Relaxed crystal structures

Ba5Mg4Ag4 (I4/m), relaxed in r2SCAN:
{"group": "I4/m", "cell": {"a": 13.175, "c": 4.893}, "sites": [["Ba", "2a", 0, 0, 0], ["Ba", "8h", 0.2932, 0.3676, 0], ["Mg", "8h", 0.0976, 0.5666, 0], ["Ag", "8h", 0.051, 0.2771, 0]]}

Ba6PtAg (P-31c), relaxed in r2SCAN:
{"group": "P-31c", "cell": {"a": 8.001, "c": 15.326}, "sites": [["Ba", "12i", 0.0002, 0.3195, 0.6197], ["Pt", "2b", 0, 0, 0], ["Ag", "2c", "1/3", "2/3", 0.25]]}

MgAg6Sn (P4/mmm), relaxed in r2SCAN:
{"group": "P4/mmm", "cell": {"a": 5.86, "c": 4.218}, "sites": [["Mg", "1a", 0, 0, 0], ["Ag", "2f", 0, 0.5, 0], ["Ag", "4k", 0.2453, 0.2453, 0.5], ["Sn", "1c", 0.5, 0.5, 0]]}

MgAg6Sn (Pmm2), relaxed in r2SCAN:
{"group": "Pmm2", "cell": {"a": 5.869, "b": 4.78, "c": 5.17}, "sites": [["Mg", "1a", 0, 0, 0.3333], ["Ag", "1c", 0.5, 0, 0.3288], ["Ag", "2e", 0.2464, 0, 0.8394], ["Sn", "1d", 0.5, 0.5, 0.6563], ["Ag", "1b", 0, 0.5, 0.6637], ["Ag", "2f", 0.245, 0.5, 0.1624]]}

MgAg6Cd (Pmm2), relaxed in r2SCAN:
{"group": "Pmm2", "cell": {"a": 5.83, "b": 4.789, "c": 5.069}, "sites": [["Mg", "1a", 0, 0, 0.3333], ["Ag", "1c", 0.5, 0, 0.3285], ["Ag", "2e", 0.2486, 0, 0.834], ["Cd", "1d", 0.5, 0.5, 0.6635], ["Ag", "1b", 0, 0.5, 0.6666], ["Ag", "2f", 0.248, 0.5, 0.1652]]}

Mg4AgZn (I422), relaxed in r2SCAN:
{"group": "I422", "cell": {"a": 6.698, "c": 5.32}, "sites": [["Mg", "8j", 0.1623, 0.6623, 0.25], ["Ag", "2a", 0, 0, 0], ["Zn", "2b", 0, 0, 0.5]]}

LuMgAg (P-62m), relaxed in r2SCAN:
{"group": "P-62m", "cell": {"a": 7.537, "c": 4.072}, "sites": [["Lu", "3f", 0.4128, 0, 0], ["Mg", "3g", 0.7526, 0, 0.5], ["Ag", "1a", 0, 0, 0], ["Ag", "2d", "1/3", "2/3", 0.5]]}

Ba6PtAg (C2), relaxed in r2SCAN:
{"group": "C2", "cell": {"a": 8.117, "b": 14.111, "c": 7.971, "beta": 109.78}, "sites": [["Pt", "2a", 0, 0.1667, 0], ["Ag", "2a", 0, 0.8354, 0], ["Ba", "4c", 0.2362, 0.0095, 0.2446], ["Ba", "4c", 0.2365, 0.3238, 0.244], ["Ba", "4c", 0.261, 0.6664, 0.2339]]}
